Relaxed structures from a DFT study of a proton bound to O at the 180° domain wall on (11-20) in R3c LiNbO3

They can include metastable forms and reference structures, such as a clean host or a free molecule. Learned potentials proposed many of the starting structures, and made any amorphous part.

The defect with the wall at one place (HLi44Nb44O132, charge +1), relaxed in r2SCAN+rVV10:
221
Lattice="9.2254 2.9541 0 -9.2254 5.9081 0 4.6119 1.4767 28.1051" pbc="T T T"
O -1.565 2.251 0.286
O 3.062 4.887 0.334
O -6.177 5.204 0.289
O -1.551 7.842 0.334
O 3.152 2.036 0.622
O -1.46 4.99 0.622
Nb -2.808 3.511 1.309
Nb 4.102 3.523 1.254
Li 0.195 3.564 1.326
Li 7.063 3.568 1.3
Nb -7.421 6.465 1.309
Li -4.417 6.518 1.328
Nb -0.511 6.478 1.254
Li 2.45 6.522 1.3
O 5.473 4.978 1.954
O 0.86 7.932 1.954
O 5.46 2.268 2.205
O 0.846 5.222 2.204
O 0.876 1.923 2.261
O -3.736 4.877 2.262
O -1.422 3.387 2.821
O -6.035 6.342 2.821
O 3.18 3.746 2.92
O -1.433 6.7 2.919
O 7.787 3.501 3.162
O 3.174 6.456 3.162
Nb -0.526 2.03 3.831
Li 2.487 2.069 3.818
Nb -5.139 4.984 3.83
Li -2.126 5.023 3.817
Nb 1.774 4.988 3.84
Li 4.76 4.982 3.84
Nb -2.837 7.943 3.842
Li 0.147 7.936 3.841
O 0.874 3.486 4.502
O -3.739 6.441 4.502
O 0.875 0.773 4.737
O -3.738 3.727 4.737
O 5.508 3.391 4.829
O 0.896 6.345 4.829
O 3.203 4.869 5.384
O -1.41 7.823 5.384
O -1.434 2.249 5.475
O -6.046 5.204 5.475
O 3.179 2.01 5.711
O -1.434 4.964 5.711
Nb -2.835 3.508 6.387
Li 0.177 3.547 6.398
Nb 4.078 3.511 6.374
Li 7.064 3.505 6.374
Nb -7.448 6.462 6.387
Li -4.437 6.5 6.397
Nb -0.534 6.464 6.376
Li 2.45 6.458 6.373
O 5.477 4.979 7.052
O 0.864 7.934 7.052
O 5.481 2.269 7.293
O 0.868 5.224 7.293
O 0.878 1.911 7.391
O -3.735 4.864 7.392
O -1.435 3.402 7.95
O -6.048 6.355 7.949
O 3.146 3.745 8.008
O -1.466 6.7 8.009
O 7.77 3.501 8.259
O 3.158 6.455 8.258
Nb -0.509 2.031 8.907
Li 2.495 2.086 8.887
Nb -5.122 4.985 8.907
Li -2.117 5.041 8.887
Li 4.75 5.045 8.915
Li 0.137 8 8.914
Nb 1.789 5.001 8.963
Nb -2.827 7.956 8.961
O 0.837 3.513 9.591
O -3.776 6.468 9.591
O 5.358 3.41 9.88
O 9.956 3.729 9.923
O 0.744 6.363 9.88
O 5.343 6.683 9.925
O 3.068 4.846 10.513
O -1.545 7.801 10.515
O 7.677 5.169 10.553
O 3.064 8.122 10.553
O 2.964 2.107 10.843
O -1.652 5.063 10.845
Nb -7.211 6.517 11.449
Li 1.315 3.539 11.534
Li 8.275 3.528 11.51
Nb -2.599 3.562 11.451
Nb 4.312 3.595 11.505
Li -3.3 6.493 11.538
Li 3.664 6.481 11.512
Nb -0.303 6.554 11.501
O 5.249 5.082 12.173
O 0.638 8.036 12.173
O 0.659 1.887 12.425
O -3.954 4.84 12.432
O 5.228 2.226 12.486
O 0.613 5.179 12.484
O 2.916 3.716 13.038
O -1.693 6.67 13.044
O -1.7 3.351 13.149
O -6.31 6.308 13.148
O 7.548 3.606 13.384
O 2.933 6.561 13.385
Li 3.605 2.079 14.028
Li -1.009 5.031 14.029
Nb 2.008 5.068 14.017
Li 5.945 5.096 14.046
Nb 8.942 5.079 14.033
Nb -2.595 8.02 14.029
Nb 4.327 8.041 14.038
Li 1.331 8.043 14.052
O 0.596 3.632 14.715
O -4.016 6.591 14.721
O 5.228 3.408 14.953
O 0.608 6.355 14.964
O 9.805 3.732 15.064
O 5.188 6.692 15.076
O 7.511 5.194 15.627
O 2.891 8.144 15.623
O 2.89 4.847 15.683
O -1.73 7.816 15.699
O 2.91 2.145 15.943
O -1.714 5.105 15.936
Li 3.593 6.499 16.517
Li 1.312 3.613 16.593
Nb 4.322 3.605 16.579
Li 8.245 3.575 16.57
Nb -0.305 6.55 16.591
Nb 6.633 6.535 16.584
Li -3.312 6.573 16.623
Nb 2.011 9.489 16.585
O 5.182 5.127 17.275
O 0.565 8.071 17.274
O 9.829 4.897 17.531
O 5.224 7.873 17.549
O 5.155 2.266 17.625
O 0.549 5.213 17.607
O 2.854 3.761 18.147
O -1.783 6.693 18.183
O 7.496 6.354 18.261
O 2.878 9.301 18.259
O 7.518 3.65 18.478
O 2.876 6.581 18.462
Li 3.5 2.167 19.016
Li -1.073 5.092 19.144
Nb 4.198 7.859 19.087
Nb 6.623 2.166 19.157
Nb 1.942 5.015 19.193
Li 5.919 5.083 19.167
Nb 8.921 5.071 19.152
Li 1.229 8.049 19.163
O 0.594 3.645 19.855
O -4.121 6.601 19.958
O 5.207 3.407 20.074
O 0.586 6.371 20.06
O 9.794 3.748 20.157
O 5.181 6.686 20.15
H -4.812 7.038 20.505
O 7.493 5.214 20.724
O 2.872 8.151 20.731
O 2.906 4.875 20.788
O -1.713 7.841 20.792
O 2.979 2.083 21.009
O -1.725 5.124 21.048
Nb 4.333 3.606 21.749
Li 8.225 3.602 21.709
Nb -0.287 6.543 21.728
Li 3.631 6.562 21.735
Nb 6.642 6.551 21.737
Nb 2.003 9.483 21.741
Li 1.304 3.591 21.771
Li -3.17 6.499 21.812
O 5.224 5.116 22.396
O 0.597 8.065 22.392
O 9.838 4.87 22.624
O 5.212 7.812 22.629
O 5.217 2.243 22.687
O 0.595 5.202 22.694
O 2.885 3.725 23.235
O -1.717 6.69 23.259
O 7.55 6.362 23.365
O 2.923 9.305 23.367
O 7.533 3.639 23.598
O 2.917 6.585 23.602
Li 3.644 2.136 24.266
Nb 6.644 2.139 24.288
Li 5.931 5.04 24.305
Li -0.964 5.099 24.271
Nb 2.027 5.085 24.285
Nb 8.949 5.068 24.292
Li 1.311 7.984 24.303
Nb 4.333 8.025 24.294
O 0.642 3.605 24.936
O -3.974 6.564 24.934
O 5.232 3.354 25.168
O 0.623 6.302 25.172
O 9.849 3.717 25.276
O 5.235 6.673 25.279
O 7.547 5.184 25.831
O 2.931 8.134 25.835
O 2.979 4.839 25.884
O -1.634 7.8 25.89
O 12.18 5.082 26.144
O 7.566 8.039 26.145
Li 1.366 3.525 26.81
Li 8.247 3.545 26.784
Li -3.248 6.479 26.809
Li 3.632 6.493 26.781
Nb 6.628 6.553 26.817
Nb 2.015 9.505 26.817
Nb 4.329 3.56 26.873
Nb -0.285 6.516 26.874
O 5.28 5.06 27.473
O 0.666 8.016 27.474
O 5.382 2.212 27.763
O 9.995 4.844 27.804
O 0.769 5.168 27.764
O 5.384 7.799 27.805

The defect with the wall at one place (HLi44Nb44O132, charge +1), relaxed in r2SCAN+rVV10:
221
Lattice="9.2254 2.9541 0 -9.2254 5.9081 0 4.6119 1.4767 28.1051" pbc="T T T"
O -1.568 2.271 0.298
O 3.048 4.902 0.339
O -6.182 5.223 0.299
O -1.566 7.858 0.339
O 3.151 2.054 0.629
O -1.464 5.01 0.627
Nb 4.1 3.552 1.236
Nb -0.516 6.509 1.234
Nb -2.812 3.52 1.291
Li 0.185 3.577 1.319
Li 7.062 3.59 1.297
Nb -7.421 6.471 1.289
Li -4.422 6.53 1.324
Li 2.449 6.543 1.294
O 5.477 4.989 1.959
O 0.862 7.944 1.958
O 5.454 2.277 2.217
O 0.84 5.23 2.211
O 0.887 1.938 2.268
O -3.728 4.891 2.27
O -1.416 3.402 2.823
O -6.032 6.355 2.828
O 3.2 3.767 2.934
O -1.415 6.718 2.933
O 7.793 3.511 3.17
O 3.177 6.466 3.168
Nb -0.508 2.05 3.803
Li 2.509 2.087 3.816
Nb -5.129 5.004 3.814
Li -2.104 5.039 3.812
Nb 1.783 4.992 3.817
Li 4.78 4.974 3.831
Nb -2.826 7.938 3.824
Li 0.17 7.937 3.837
O 0.904 3.485 4.501
O -3.709 6.435 4.507
O 0.892 0.763 4.748
O -3.728 3.711 4.737
O 0.921 6.34 4.849
O 5.538 3.379 4.861
O 3.215 4.878 5.411
O -1.39 7.837 5.408
O -1.391 2.269 5.467
O -5.996 5.211 5.483
O 3.213 2.013 5.721
O -1.409 4.973 5.728
Li 7.132 3.573 6.302
Nb -2.822 3.514 6.364
Li 0.189 3.507 6.38
Nb 4.092 3.538 6.369
Nb -7.42 6.477 6.377
Li -4.416 6.453 6.407
Nb -0.511 6.491 6.37
Li 2.48 6.497 6.353
O 5.543 4.946 7.059
O 0.935 7.909 7.059
O 5.502 2.199 7.334
O 0.897 5.175 7.316
O 0.952 1.905 7.392
O -3.656 4.851 7.409
O -1.354 3.356 7.931
O 3.229 3.718 8.045
O -5.942 6.332 7.968
O -1.378 6.678 8.044
O 7.85 3.49 8.248
O 3.207 6.422 8.262
Li -2.001 4.95 8.8
Li 2.574 2.026 8.929
Nb 6.527 2.212 8.872
Nb -5.124 4.952 8.943
Nb 1.805 5.001 8.938
Li 0.27 7.932 8.948
Nb -0.443 2.103 8.979
Li 4.807 4.99 8.953
O 0.905 3.474 9.639
O -3.606 6.424 9.742
O 10.14 3.702 9.846
O 5.544 3.385 9.935
O 0.931 6.325 9.942
O 5.519 6.664 9.857
H -2.914 5.988 10.289
O 3.233 4.857 10.508
O -1.373 7.828 10.516
O 7.819 5.197 10.574
O 3.212 8.138 10.578
O 3.225 1.994 10.833
O -1.48 5.034 10.793
Nb 4.083 3.52 11.523
Li 7.094 3.51 11.521
Nb 11.012 3.528 11.515
Nb -0.504 6.495 11.526
Li 2.5 6.468 11.495
Nb 6.392 6.467 11.534
Li 0.196 3.526 11.554
Li -4.555 6.529 11.6
O 5.501 4.956 12.18
O 0.901 7.916 12.177
O 5.513 2.261 12.415
O 0.887 5.201 12.409
O 0.905 1.915 12.479
O -3.718 4.875 12.472
O -1.386 3.393 13.02
O -6.01 6.336 13.044
O 3.175 3.711 13.15
O -1.426 6.675 13.152
O 7.807 3.488 13.385
O 3.19 6.434 13.382
Li 2.461 2.017 14.056
Li -2.147 4.98 14.051
Nb 1.775 5.003 14.078
Li 4.795 5.031 14.09
Nb 8.696 4.987 14.069
Nb 4.08 7.931 14.074
Nb -2.834 7.953 14.081
Li 0.188 7.995 14.089
O 0.856 3.513 14.722
O -3.754 6.462 14.719
O 10.1 3.77 14.957
O 5.491 6.718 14.953
O 5.489 3.4 15.064
O 0.875 6.356 15.06
O 3.177 4.889 15.616
O -1.432 7.846 15.619
O 7.744 5.233 15.668
O 3.131 8.18 15.675
O 3.156 2.033 15.93
O -1.458 4.991 15.927
Nb 4.097 3.517 16.599
Li 0.131 3.591 16.595
Li 7.095 3.577 16.565
Li -4.482 6.545 16.595
Nb -0.518 6.472 16.602
Li 2.476 6.525 16.569
Nb 11.007 3.554 16.659
Nb 6.394 6.511 16.659
O 5.443 5.011 17.258
O 0.83 7.964 17.26
O 9.953 4.904 17.549
O 5.339 7.859 17.548
O 5.338 2.272 17.59
O 0.727 5.228 17.587
O 3.05 3.709 18.222
O 7.676 6.346 18.176
O -1.564 6.662 18.223
O 3.062 9.299 18.18
O 7.57 3.605 18.512
O 2.958 6.558 18.513
Nb 2.01 5.069 19.145
Nb -2.604 8.025 19.145
Li 3.661 2.074 19.189
Li -0.952 5.027 19.191
Li 5.912 5.029 19.217
Nb 8.918 5.082 19.199
Li 1.302 7.982 19.218
Nb 4.304 8.037 19.199
O 0.637 3.617 19.843
O -3.974 6.57 19.843
O 5.263 3.372 20.094
O 0.65 6.325 20.094
O 9.846 3.716 20.152
O 5.234 6.67 20.152
O 7.532 5.206 20.711
O 2.92 8.16 20.712
O 2.93 4.848 20.81
O -1.682 7.803 20.809
O 2.935 2.138 21.051
O -1.678 5.092 21.052
Li 1.349 3.611 21.73
Nb 4.336 3.603 21.732
Li 8.236 3.57 21.708
Nb 11.249 3.609 21.722
Li 3.623 6.525 21.708
Li -3.262 6.566 21.73
Nb -0.277 6.558 21.732
Nb 6.636 6.563 21.72
O 5.236 5.106 22.392
O 0.623 8.06 22.392
O 9.848 4.866 22.627
O 5.235 7.82 22.627
O 5.215 2.247 22.718
O 0.602 5.201 22.718
O 2.908 3.724 23.273
O -1.705 6.678 23.274
O 7.543 6.343 23.365
O 2.93 9.298 23.366
O 7.544 3.629 23.601
O 2.931 6.583 23.602
Li 3.661 2.134 24.264
Nb 6.645 2.128 24.266
Li 5.933 5.046 24.288
Li -0.954 5.089 24.264
Nb 2.032 5.082 24.266
Nb 8.944 5.085 24.277
Li 1.321 8 24.287
Nb 4.334 8.037 24.277
O 0.633 3.614 24.941
O -3.98 6.568 24.942
O 5.242 3.369 25.182
O 0.629 6.324 25.182
O 9.845 3.729 25.282
O 5.233 6.683 25.281
O 7.546 5.192 25.84
O 2.933 8.146 25.841
O 2.965 4.848 25.898
O -1.648 7.801 25.898
O 12.178 5.092 26.149
O 7.566 8.046 26.148
Li 1.361 3.547 26.805
Li 8.228 3.552 26.777
Nb 11.232 3.607 26.797
Li -3.25 6.501 26.804
Li 3.617 6.505 26.776
Nb 6.621 6.561 26.8
Nb 4.324 3.59 26.853
Nb -0.288 6.544 26.852
O 5.274 5.08 27.479
O 0.66 8.033 27.48
O 5.368 2.23 27.77
O 9.994 4.866 27.815
O 0.754 5.184 27.77
O 5.381 7.82 27.814

The defect with the wall at one place (HLi44Nb44O132, charge +1), relaxed in r2SCAN+rVV10:
221
Lattice="9.2254 2.9541 0 -9.2254 5.9081 0 4.6119 1.4767 28.1051" pbc="T T T"
O -1.58 2.263 0.297
O 3.04 4.898 0.339
O -6.192 5.218 0.297
O -1.572 7.851 0.339
O 3.132 2.047 0.627
O -1.48 5 0.627
Nb 4.086 3.54 1.239
Nb -0.527 6.492 1.243
Nb -2.823 3.511 1.296
Li 0.178 3.568 1.322
Li 7.048 3.579 1.294
Nb -7.437 6.467 1.296
Li -4.436 6.522 1.322
Li 2.433 6.534 1.294
O 5.457 4.984 1.959
O 0.845 7.938 1.958
O 5.437 2.271 2.209
O 0.826 5.226 2.211
O 0.862 1.928 2.271
O -3.751 4.882 2.272
O -1.439 3.397 2.829
O -6.051 6.351 2.828
O 3.167 3.759 2.924
O -1.444 6.713 2.925
O 7.769 3.511 3.165
O 3.156 6.466 3.165
Nb -0.538 2.042 3.818
Li 2.477 2.08 3.809
Nb -5.148 4.996 3.816
Li -2.139 5.035 3.809
Nb 1.766 4.986 3.829
Li 4.748 4.981 3.837
Nb -2.853 7.945 3.83
Li 0.135 7.936 3.831
O 0.866 3.49 4.506
O -3.747 6.444 4.506
O 0.858 0.771 4.743
O -3.754 3.726 4.744
O 5.5 3.393 4.836
O 0.886 6.347 4.837
O 3.192 4.876 5.39
O -1.422 7.831 5.392
O -1.438 2.26 5.481
O -6.05 5.213 5.482
O 3.167 2.015 5.713
O -1.447 4.972 5.715
Nb -2.841 3.503 6.376
Li 0.171 3.547 6.387
Nb 4.067 3.519 6.37
Li 7.051 3.513 6.367
Nb -7.449 6.454 6.372
Li -4.442 6.5 6.388
Nb -0.539 6.475 6.357
Li 2.448 6.464 6.368
O 5.473 4.979 7.056
O 0.862 7.933 7.058
O 5.47 2.268 7.3
O 0.857 5.22 7.298
O 0.876 1.911 7.395
O -3.738 4.862 7.403
O -1.441 3.405 7.957
O 3.143 3.752 8.011
O -6.055 6.361 7.959
O -1.466 6.704 8.014
O 7.766 3.503 8.26
O 3.149 6.459 8.266
Nb -0.501 2.034 8.882
Li 2.501 2.097 8.884
Nb -5.122 4.995 8.896
Li -2.11 5.042 8.88
Li 4.739 5.044 8.906
Nb -2.819 7.939 8.947
Li 0.14 7.992 8.919
Nb 1.772 5.006 8.955
O 0.837 3.513 9.593
O -3.782 6.47 9.599
O 5.367 3.411 9.887
O 9.942 3.726 9.938
O 0.735 6.357 9.902
O 5.322 6.683 9.952
O 3.066 4.836 10.511
O -1.555 7.804 10.524
O 7.681 5.172 10.552
O 3.057 8.121 10.554
O -1.659 5.062 10.844
O 2.964 2.106 10.851
Nb -2.587 3.549 11.437
Nb -7.214 6.512 11.443
Li 3.649 6.453 11.439
Li 8.295 3.532 11.48
Li 1.31 3.556 11.532
Nb 4.319 3.607 11.482
Nb -0.325 6.558 11.518
Li -3.32 6.518 11.557
O 5.24 5.093 12.183
O 0.622 8.042 12.184
O 0.662 1.904 12.441
O 5.182 2.233 12.524
O -3.944 4.876 12.458
O 0.576 5.183 12.502
O 2.882 3.749 13.021
O -6.319 6.308 13.149
O -1.752 6.682 13.055
O -1.702 3.36 13.151
O 2.918 6.553 13.347
O 7.555 3.621 13.36
Li 3.489 2.131 13.887
Nb 6.623 2.172 14.036
Li -1.075 5.058 14.022
Nb 8.931 5.079 14.039
Nb 4.212 7.867 13.97
Nb 1.951 5.017 14.067
Li 5.95 5.106 14.061
Li 1.267 8.068 14.062
O 0.617 3.634 14.748
O 0.616 6.368 14.948
O -4.106 6.592 14.859
O 5.239 3.408 14.962
O 9.795 3.743 15.058
O 5.186 6.687 15.053
H -4.803 7.035 15.395
O 7.502 5.204 15.615
O 2.875 8.139 15.62
O 2.91 4.857 15.673
O -1.711 7.82 15.676
O 2.998 2.075 15.891
O -1.708 5.117 15.933
Nb 4.339 3.606 16.629
Li 8.228 3.592 16.593
Nb -0.277 6.543 16.605
Nb 6.647 6.548 16.618
Li 3.633 6.555 16.618
Nb 2.008 9.479 16.618
Li 1.309 3.599 16.652
Li -3.161 6.503 16.69
O 5.22 5.117 17.281
O 0.59 8.067 17.277
O 9.848 4.883 17.51
O 5.222 7.823 17.517
O 5.219 2.249 17.577
O 0.597 5.208 17.584
O 2.893 3.725 18.136
O -1.71 6.69 18.159
O 7.534 6.359 18.253
O 2.908 9.301 18.253
O 7.526 3.643 18.494
O 2.91 6.588 18.497
Li 3.625 2.112 19.161
Li -0.981 5.076 19.165
Nb 2.03 5.074 19.171
Li 5.945 5.065 19.181
Nb 8.96 5.059 19.17
Nb -2.578 8.035 19.174
Li 1.324 8.009 19.178
Nb 4.343 8.018 19.175
O 0.615 3.628 19.821
O -4.001 6.587 19.82
O 5.214 3.389 20.057
O 0.604 6.336 20.061
O 9.835 3.723 20.152
O 5.22 6.679 20.156
O 7.53 5.206 20.725
O 2.913 8.156 20.728
O 2.928 4.873 20.796
O -1.684 7.833 20.802
O 2.91 2.152 21.052
O -1.703 5.109 21.053
Li 1.337 3.571 21.729
Nb 4.344 3.579 21.729
Li 8.26 3.589 21.723
Li -3.276 6.526 21.726
Nb -0.27 6.533 21.731
Li 3.648 6.54 21.72
Nb 6.653 6.541 21.725
Nb 2.04 9.495 21.727
O 5.233 5.098 22.38
O 0.62 8.052 22.381
O 9.834 4.853 22.631
O 5.222 7.81 22.631
O 5.222 2.234 22.697
O 0.609 5.188 22.698
O 2.912 3.729 23.262
O -1.7 6.683 23.264
O 7.544 6.35 23.373
O 2.931 9.305 23.375
O 7.532 3.63 23.605
O 2.92 6.584 23.604
Li 3.651 2.132 24.273
Li 5.926 5.035 24.288
Li -0.962 5.085 24.273
Nb 2.034 5.076 24.273
Nb 8.946 5.073 24.282
Nb -2.579 8.029 24.274
Li 1.313 7.989 24.29
Nb 4.334 8.027 24.281
O 0.637 3.609 24.937
O -3.976 6.563 24.938
O 5.23 3.356 25.177
O 0.618 6.31 25.177
O 9.84 3.718 25.283
O 5.227 6.671 25.282
O 7.541 5.186 25.842
O 2.928 8.139 25.843
O 2.965 4.844 25.897
O -1.647 7.799 25.897
O 7.555 8.042 26.15
O 12.167 5.087 26.151
Li 1.353 3.532 26.807
Li 8.232 3.547 26.781
Nb 11.229 3.596 26.805
Li -3.261 6.486 26.808
Li 3.619 6.501 26.782
Nb 6.615 6.552 26.804
Nb 4.319 3.575 26.858
Nb -0.295 6.529 26.858
O 5.267 5.067 27.48
O 0.654 8.022 27.48
O 5.359 2.218 27.768
O 9.979 4.854 27.812
O 0.747 5.172 27.768
O 5.367 7.806 27.811

The defect with the wall at one place (HLi44Nb44O132, charge +1), relaxed in r2SCAN+rVV10:
221
Lattice="9.2254 2.9541 0 -9.2254 5.9081 0 4.6119 1.4767 28.1051" pbc="T T T"
O -1.583 2.272 0.297
O 3.03 4.907 0.344
O -6.195 5.226 0.297
O -1.583 7.861 0.343
O 3.126 2.057 0.629
O -1.486 5.01 0.629
Nb 4.08 3.552 1.235
Nb -0.536 6.506 1.239
Nb -2.829 3.521 1.299
Li 0.163 3.573 1.322
Li 7.042 3.591 1.295
Nb -7.443 6.476 1.299
Li -4.449 6.527 1.322
Li 2.427 6.547 1.294
O 5.454 4.989 1.96
O 0.841 7.943 1.958
O 5.424 2.276 2.216
O 0.812 5.23 2.216
O 0.856 1.935 2.268
O -3.757 4.889 2.268
O -1.443 3.404 2.826
O -6.056 6.358 2.827
O 3.165 3.772 2.933
O -1.446 6.725 2.933
O 7.758 3.514 3.171
O 3.144 6.47 3.17
Nb -0.548 2.048 3.821
Nb 6.363 2.04 3.827
Li 2.476 2.087 3.812
Nb -5.159 5.002 3.819
Li -2.14 5.043 3.81
Nb 1.756 4.989 3.823
Li 4.75 4.983 3.833
Li 0.135 7.939 3.827
O 0.864 3.491 4.505
O -3.748 6.444 4.507
O 0.853 0.768 4.737
O -3.761 3.723 4.736
O 5.488 3.39 4.852
O 0.875 6.345 4.851
O 3.176 4.886 5.414
O -1.436 7.84 5.415
O -1.438 2.268 5.475
O -6.051 5.221 5.476
O 3.166 2.024 5.726
O -1.447 4.981 5.725
Nb 1.754 0.572 6.377
Nb -2.864 3.532 6.379
Li 0.14 3.533 6.384
Nb 4.057 3.542 6.373
Li 7.055 3.552 6.37
Li -4.477 6.484 6.386
Nb -0.544 6.494 6.359
Li 2.451 6.5 6.373
O 5.486 4.971 7.059
O 0.873 7.926 7.063
O 5.471 2.248 7.316
O 0.858 5.202 7.313
O 0.876 1.921 7.38
O -3.737 4.873 7.384
O -1.428 3.393 7.944
O -6.042 6.348 7.948
O 3.178 3.732 8.051
O -1.436 6.686 8.052
O 7.781 3.495 8.279
O 3.167 6.447 8.28
Nb -0.539 2.046 8.913
Li 2.451 2.041 8.929
Nb -5.168 5.003 8.933
Li -2.16 4.985 8.928
Nb 1.762 4.985 8.934
Li 4.784 5.029 8.934
Nb -2.829 7.911 8.918
Li 0.181 7.968 8.956
O 0.861 3.495 9.615
O -3.76 6.454 9.622
O 10.086 3.742 9.861
O 5.474 6.706 9.867
O 5.504 3.389 9.965
O 0.868 6.333 9.973
O 3.177 4.888 10.517
O -1.439 7.841 10.524
O 7.758 5.232 10.574
O 3.132 8.168 10.577
O 3.152 2.028 10.828
O -1.463 4.985 10.824
Nb 4.127 3.521 11.415
Li 7.123 3.567 11.41
Li 2.431 6.491 11.423
Li 0.147 3.57 11.473
Li -4.467 6.525 11.504
Nb -0.533 6.477 11.479
Nb 6.417 6.466 11.503
Nb 1.781 9.43 11.514
O 5.449 5.002 12.167
O 0.822 7.95 12.167
O 0.753 1.935 12.456
O 5.306 2.246 12.526
O -3.837 4.907 12.471
O 0.71 5.211 12.502
O -1.532 3.374 13.08
O 3.045 3.723 13.083
O -6.145 6.316 13.071
O -1.599 6.648 13.121
O 7.586 3.591 13.374
O 2.948 6.522 13.366
Li 3.58 2.092 13.922
Nb 6.621 2.132 14.019
Nb 1.944 4.94 14.039
Nb 4.19 7.839 13.963
Li -1.016 5.024 14.068
Li 5.91 5.032 14.113
Nb 8.899 5.052 14.062
Li 1.237 7.975 14.11
O 0.657 3.593 14.762
O -4.056 6.565 14.872
O 5.289 3.369 14.995
O 9.828 3.708 15.043
O 0.665 6.319 14.985
O 5.222 6.666 15.041
H -4.747 6.998 15.418
O 7.525 5.198 15.588
O 2.909 8.14 15.585
O 2.936 4.831 15.685
O -1.681 7.787 15.689
O 3.022 2.06 15.89
O -1.674 5.094 15.94
Nb 4.341 3.612 16.632
Li 8.221 3.564 16.593
Nb -0.262 6.549 16.609
Li 3.617 6.528 16.601
Nb 6.643 6.558 16.615
Nb 2.019 9.485 16.608
Li 1.329 3.615 16.663
Li -3.132 6.515 16.698
O 5.242 5.108 17.285
O 0.622 8.059 17.282
O 9.869 4.873 17.501
O 5.246 7.814 17.512
O 5.221 2.244 17.596
O 0.599 5.2 17.609
O 2.902 3.712 18.149
O 7.547 6.339 18.242
O -1.7 6.678 18.172
O 2.926 9.286 18.238
O 7.541 3.632 18.491
O 2.926 6.578 18.492
Li 3.642 2.104 19.157
Li -0.964 5.066 19.161
Nb 2.036 5.07 19.167
Li 5.96 5.058 19.181
Nb 8.97 5.054 19.165
Nb -2.574 8.029 19.168
Li 1.338 8.006 19.177
Nb 4.351 8.013 19.173
O 0.62 3.618 19.824
O -3.996 6.578 19.823
O 5.225 3.388 20.064
O 9.844 3.718 20.148
O 0.617 6.336 20.068
O 5.23 6.674 20.153
O 7.54 5.204 20.721
O 2.923 8.155 20.723
O 2.928 4.87 20.801
O -1.685 7.829 20.805
O 2.917 2.147 21.051
O -1.696 5.104 21.051
Li 1.341 3.575 21.731
Nb 4.345 3.581 21.727
Li 8.259 3.585 21.722
Li -3.27 6.531 21.729
Nb -0.269 6.537 21.729
Li 3.648 6.536 21.722
Nb 6.659 6.538 21.721
Nb 2.044 9.493 21.724
O 5.236 5.1 22.38
O 0.623 8.055 22.381
O 9.839 4.854 22.631
O 5.227 7.81 22.632
O 5.221 2.236 22.701
O 0.607 5.191 22.702
O 2.911 3.732 23.264
O -1.701 6.685 23.266
O 7.546 6.351 23.373
O 2.933 9.305 23.374
O 7.533 3.633 23.606
O 2.921 6.588 23.606
Li 3.651 2.138 24.274
Li 5.923 5.036 24.289
Li -0.961 5.091 24.275
Nb 2.033 5.078 24.273
Nb 8.946 5.078 24.278
Nb -2.58 8.032 24.274
Li 1.31 7.99 24.289
Nb 4.335 8.031 24.276
O 0.635 3.611 24.939
O -3.978 6.565 24.939
O 5.228 3.36 25.179
O 0.616 6.314 25.179
O 9.837 3.722 25.284
O 5.225 6.675 25.284
O 7.54 5.193 25.846
O 2.927 8.146 25.846
O 2.962 4.849 25.897
O -1.65 7.804 25.898
O 12.163 5.093 26.153
O 7.551 8.047 26.153
Li 1.352 3.54 26.81
Li 8.226 3.552 26.783
Nb 11.224 3.6 26.8
Li -3.262 6.493 26.811
Li 3.614 6.505 26.784
Nb 6.61 6.556 26.802
Nb 4.315 3.581 26.859
Nb -0.298 6.535 26.86
O 5.263 5.074 27.482
O 0.65 8.029 27.482
O 5.355 2.223 27.768
O 9.972 4.862 27.817
O 0.742 5.177 27.769
O 5.36 7.814 27.817
